Relaxed surfaces of Hf3ZrO8 (I-42m)

Miller indices refer to the conventional cell with roughly a = 5.1 Å, c = 10.5 Å. A slab's termination, or an adsorbate's site, needn't be the most stable one. Unless it was free, the lattice is the bulk crystal's, which may come from another functional.

A (114) slab (15 Hf, 40 O and 5 Zr atoms), relaxed in r2SCAN with the first 24 atoms held:
60
Lattice="7.1658 0 0 3.5829 8.8593 0 0 0 26.1356" pbc="T T F"
Hf 1.791 0.248 11.49
Hf 5.374 0.248 11.49
O 1.801 2.625 11.714
O 5.365 2.625 11.714
O 5.373 7.059 11.72
O 8.958 7.059 11.72
O 3.583 0.846 12.315
O 7.166 0.848 12.314
O 3.583 5.273 12.326
O 7.166 5.289 12.315
Hf 3.583 3.228 12.544
Zr 7.166 3.228 12.544
Hf 5.374 6.209 13.597
Hf 8.957 6.209 13.597
O 1.79 4.161 13.826
O 5.376 4.161 13.826
O 5.365 8.586 13.82
O 8.967 8.586 13.82
O 3.583 2.391 14.422
O 7.166 2.375 14.433
O 3.583 6.807 14.422
O 7.166 6.809 14.421
Zr 3.583 0.33 14.651
Hf 7.166 0.33 14.651
O 1.778 0.013 7.432
O 5.387 0.013 7.432
Zr 3.583 0.469 8.244
O 3.583 2.515 8.25
O 7.166 2.525 8.242
Hf 7.166 0.487 8.275
Hf 1.788 3.171 9.486
Hf 5.378 3.171 9.486
O 5.391 5.45 9.533
O 8.941 5.45 9.533
O 1.767 1.167 9.707
O 5.399 1.167 9.707
O 3.583 8.081 9.976
O 7.166 8.081 9.994
O 3.583 3.791 10.361
O 7.166 3.786 10.369
Zr 3.583 6.064 10.437
Hf 7.166 6.066 10.442
Hf 1.789 3.376 15.701
Hf 5.377 3.376 15.701
O 5.377 5.641 15.782
O 8.955 5.641 15.782
O 1.787 1.362 16.163
O 5.379 1.362 16.163
O 3.583 8.271 16.436
O 7.166 8.275 16.436
O 3.583 3.963 16.601
O 7.166 3.982 16.605
Zr 3.583 6.261 16.663
Hf 7.166 6.272 16.674
Hf 1.796 0.116 17.874
Hf 5.37 0.116 17.874
O 5.408 6.938 17.899
O 8.923 6.938 17.899
O 3.583 0.59 18.694
O 7.166 0.565 18.698

A (102) slab (18 Hf, 48 O and 6 Zr atoms), relaxed in r2SCAN with the first 24 atoms held:
72
Lattice="5.067 0 0 0 14.5344 0 0 0 24.4771" pbc="T T F"
O 1.274 3.582 11.143
O 3.799 7.216 11.132
O 1.26 10.859 11.133
O 3.801 14.482 11.133
Hf 2.533 1.968 11.33
Hf 2.533 5.601 11.33
Zr 2.533 9.235 11.33
Hf 2.533 12.869 11.33
O 1.274 0.354 11.518
O 3.801 3.988 11.528
O 1.26 7.611 11.528
O 3.799 11.254 11.529
O 3.793 1.825 12.949
O 1.268 5.448 12.95
O 1.266 12.716 12.948
O 3.807 9.083 12.959
Zr 0 0.201 13.147
Hf 0 3.835 13.147
Hf 0 7.469 13.147
Hf 0 11.102 13.147
O 1.266 2.221 13.345
O 3.807 5.854 13.334
O 1.268 9.489 13.344
O 3.793 13.112 13.344
O 1.964 14.44 7.038
O 1.757 7.465 7.102
O 4.331 2.989 7.379
O 3.978 10.824 7.519
Hf 2.908 1.657 7.816
O 1.837 3.971 7.807
Hf 2.67 5.866 7.824
O 1.547 11.082 7.843
Zr 2.767 12.814 7.819
O 4.206 0.097 7.892
O 4.05 7.569 7.887
Hf 2.726 9.2 7.868
Zr 0.227 3.572 9.03
O 4.213 5.37 9.128
O 1.421 1.645 9.248
O 1.356 8.972 9.342
Hf 0.13 10.959 9.269
O 4.052 12.641 9.428
O 1.637 6.04 9.516
O 1.522 13.11 9.526
Hf 0.066 0.076 9.621
Hf 0.027 7.378 9.565
O 3.909 2.007 9.696
O 3.878 9.365 9.681
O 1.344 0.071 14.796
O 1.375 7.429 14.781
Hf 2.56 2.058 14.912
Hf 2.6 9.36 14.857
O 4.171 3.397 14.961
O 4.055 10.861 14.951
O 1.519 11.329 15.049
O 3.89 0.464 15.135
O 3.954 7.791 15.229
Hf 2.663 13.012 15.208
O 1.68 4.066 15.349
Zr 2.761 5.864 15.447
Hf 0.193 0.236 16.609
O 1.516 1.868 16.59
O 1.673 9.339 16.585
O 4.08 12.888 16.634
Hf 0.137 3.57 16.653
O 4.37 5.465 16.67
Hf 0.375 7.78 16.661
Zr 0.233 11.156 16.658
O 1.445 13.147 16.958
O 1.798 6.447 17.098
O 4.291 1.971 17.375
O 4.497 9.53 17.439

A (001) slab (6 Hf, 16 O and 2 Zr atoms), relaxed in r2SCAN with the first 8 atoms held:
24
Lattice="5.067 0 0 0 5.067 0 0 0 24.8592" pbc="T T F"
Hf 0 0 11.124
Zr 2.533 2.533 11.124
O 1.26 1.26 12.15
O 3.807 3.807 12.15
O 3.799 1.268 12.709
O 1.268 3.799 12.709
Hf 2.533 0 13.728
Hf 0 2.533 13.728
O 3.8 1.267 7.551
O 1.267 3.8 7.551
Hf 2.533 0 8.483
Hf 0 2.533 8.483
O 1.268 1.268 9.407
O 3.799 3.799 9.407
O 3.806 1.261 10.15
O 1.261 3.806 10.15
O 1.306 1.306 14.695
O 3.761 3.761 14.695
O 3.818 1.249 15.432
O 1.249 3.818 15.432
Hf 2.533 2.533 16.323
Zr 0 0 16.413
O 1.286 1.286 17.306
O 3.781 3.781 17.306

A (112) slab (12 Hf, 32 O and 4 Zr atoms), relaxed in r2SCAN with the first 24 atoms held:
48
Lattice="6.3226 0 0 0 7.1658 0 0 0 25.6573" pbc="T T F"
O 1.855 0 10.468
O 1.866 3.583 10.452
O 5.477 1.782 10.773
O 5.477 5.384 10.773
Hf 0 0 11.354
Hf 3.161 1.791 11.354
Zr 0 3.583 11.354
Hf 3.161 5.374 11.354
O 4 0 11.933
O 4.001 3.583 11.931
O 1.307 1.793 12.253
O 1.307 5.373 12.253
O 6.158 0 13.404
O 6.148 3.583 13.42
O 3.447 1.801 13.725
O 3.447 5.365 13.725
Zr 4.292 0 14.307
Hf 1.131 1.791 14.307
Hf 4.292 3.583 14.307
Hf 1.131 5.374 14.307
O 1.971 0 14.883
O 1.97 3.583 14.885
O 5.599 1.79 15.205
O 5.599 5.376 15.205
O 3.971 0 7.561
O 3.982 3.583 7.565
O 1.148 1.813 7.796
O 1.148 5.353 7.796
Zr 2.104 0 8.39
Hf 2.117 3.583 8.401
Hf 5.183 1.796 8.51
Hf 5.183 5.369 8.51
O 6.023 0 9.069
O 6.011 3.583 9.092
O 3.322 1.796 9.329
O 3.322 5.37 9.329
O 4.141 0 16.331
O 4.13 3.583 16.337
O 1.427 1.788 16.59
O 1.427 5.378 16.59
Hf 2.296 0 17.175
Zr 2.257 3.583 17.159
Hf 5.35 1.784 17.26
Hf 5.35 5.382 17.26
O 6.297 0 17.867
O 6.275 3.583 17.869
O 3.486 1.747 18.098
O 3.486 5.419 18.098

A (001) slab (24 Hf, 64 O and 8 Zr atoms), relaxed in r2SCAN with the first 32 atoms held:
96
Lattice="10.134 0 0 0 10.134 0 0 0 24.8592" pbc="T T F"
Hf 0 0 11.124
Hf 5.067 0 11.124
Zr 2.533 2.533 11.124
Zr 7.6 2.533 11.124
Hf 0 5.067 11.124
Hf 5.067 5.067 11.124
Zr 2.533 7.6 11.124
Zr 7.6 7.6 11.124
O 1.26 1.26 12.15
O 6.327 1.26 12.15
O 3.807 3.807 12.15
O 8.874 3.807 12.15
O 1.26 6.327 12.15
O 6.327 6.327 12.15
O 3.807 8.874 12.15
O 8.874 8.874 12.15
O 3.799 1.268 12.709
O 8.866 1.268 12.709
O 1.268 3.799 12.709
O 6.335 3.799 12.709
O 3.799 6.335 12.709
O 8.866 6.335 12.709
O 1.268 8.866 12.709
O 6.335 8.866 12.709
Hf 2.533 0 13.728
Hf 7.6 0 13.728
Hf 0 2.533 13.728
Hf 5.067 2.533 13.728
Hf 2.533 5.067 13.728
Hf 7.6 5.067 13.728
Hf 0 7.6 13.728
Hf 5.067 7.6 13.728
O 3.367 0.842 7.511
O 8.876 1.267 7.532
O 5.903 3.372 7.511
O 1.263 3.812 7.532
O 8.434 5.909 7.511
O 3.809 6.334 7.532
O 0.836 8.439 7.511
O 6.33 8.879 7.532
Hf 4.617 2.078 8.421
Hf 7.144 4.617 8.421
Hf 9.684 7.145 8.421
Hf 2.077 9.684 8.421
Hf 7.635 0.033 8.455
Hf 0.033 2.568 8.455
Hf 2.568 5.1 8.455
Hf 5.1 7.635 8.455
O 1.032 1.036 9.347
O 6.103 1.033 9.347
O 3.56 3.557 9.328
O 8.623 3.56 9.327
O 1.036 6.1 9.347
O 6.099 6.103 9.347
O 3.556 8.627 9.327
O 8.627 8.624 9.328
O 8.604 0.987 10.191
O 3.698 1.15 10.171
O 0.987 3.537 10.191
O 6.217 3.698 10.171
O 3.537 6.054 10.191
O 8.765 6.217 10.171
O 6.054 8.604 10.191
O 1.15 8.765 10.171
O 0.995 0.995 14.66
O 6.2 1.133 14.673
O 3.512 3.512 14.654
O 8.721 3.654 14.674
O 6.062 6.062 14.66
O 1.133 6.2 14.673
O 8.579 8.579 14.654
O 3.654 8.721 14.674
O 3.536 1 15.504
O 8.596 0.995 15.508
O 1 3.536 15.505
O 6.062 3.529 15.507
O 3.529 6.062 15.508
O 8.603 6.067 15.504
O 0.995 8.596 15.507
O 6.067 8.603 15.505
Zr 0.004 0.004 16.416
Hf 7.118 2.052 16.417
Hf 2.537 2.537 16.373
Zr 5.071 5.071 16.416
Hf 2.051 7.119 16.417
Hf 7.604 7.604 16.373
Zr 9.652 4.585 16.452
Zr 4.585 9.652 16.452
O 1.254 1.252 17.329
O 3.763 3.761 17.327
O 6.321 6.319 17.329
O 8.83 8.828 17.327
O 5.887 0.819 17.351
O 8.398 3.329 17.353
O 0.82 5.886 17.351
O 3.331 8.396 17.353
